Relaxed point defects in NiRu15Si16 (Fm-3m)

Each is one defect in a periodic cell, named by the atoms that it adds and removes. Nearby atoms may have rearranged, and its site needn't be the most stable one. Unless it was free, the lattice is the bulk crystal's, which may come from another functional.

Ru in place of one Ni atom (NiRu31Si32), relaxed in r2SCAN:
64
Lattice="5.8267 -5.8267 -5.8267 5.8267 5.8267 -5.8267 5.8267 5.8267 5.8267" pbc="T T T"
Ru 8.753 0.002 -8.748
Si 7.291 -1.452 -7.285
Si 7.291 1.457 -7.286
Si 10.197 1.463 -7.28
Ru 5.831 -2.927 -5.825
Ru 5.831 0.002 -5.825
Ru 8.744 0.002 -5.825
Ru 5.831 2.932 -5.825
Ru 8.735 2.925 -5.826
Ru 11.658 2.916 -5.825
Si 4.388 -4.382 -4.383
Si 4.371 -1.452 -4.365
Si 7.291 -1.453 -4.365
Si 4.37 1.457 -4.365
Si 7.291 1.457 -4.365
Si 10.197 1.463 -4.371
Si 4.388 4.386 -4.383
Si 7.273 4.386 -4.383
Si 10.203 4.369 -4.365
Si 13.112 4.369 -4.365
Ru 2.917 -2.911 -2.912
Ru 5.83 -2.92 -2.921
Ru 2.908 0.002 -2.903
Ru 5.831 0.002 -2.912
Ru 8.753 0.002 -2.903
Ru 2.917 2.915 -2.912
Ru 5.83 2.925 -2.921
Ru 8.744 2.915 -2.912
Ru 11.657 2.907 -2.903
Ru 5.831 5.829 -2.928
Ru 8.735 5.829 -2.921
Ru 11.658 5.829 -2.912
Si 4.376 -1.458 -1.459
Si 7.285 -1.458 -1.459
Si 4.376 1.463 -1.459
Si 7.285 1.462 -1.459
Si 4.37 4.368 -1.453
Si 7.291 4.369 -1.453
Si 10.197 4.375 -1.459
Si 7.291 7.289 -1.453
Si 10.197 7.284 -1.459
Si 1.447 -1.441 -1.441
Si 1.447 1.445 -1.441
Si 10.215 1.445 -1.441
Ni 0.004 0.002 0.001
Ru 2.902 0.002 0.001
Ru 5.831 0.002 0.001
Ru 8.76 0.002 0.001
Ru 2.908 2.907 0.001
Ru 5.831 2.916 0.002
Ru 8.753 2.907 0.001
Ru 5.831 5.829 0.002
Ru 8.744 5.829 0.002
Ru 8.753 8.751 0.001
Si 1.447 1.445 1.444
Si 4.376 1.462 1.461
Si 7.285 1.462 1.462
Si 4.37 4.369 1.456
Si 7.291 4.369 1.456
Si 7.291 7.289 1.456
Ru 2.917 2.915 2.915
Ru 5.83 2.925 2.924
Ru 5.831 5.829 2.931
Si 4.388 4.386 4.385
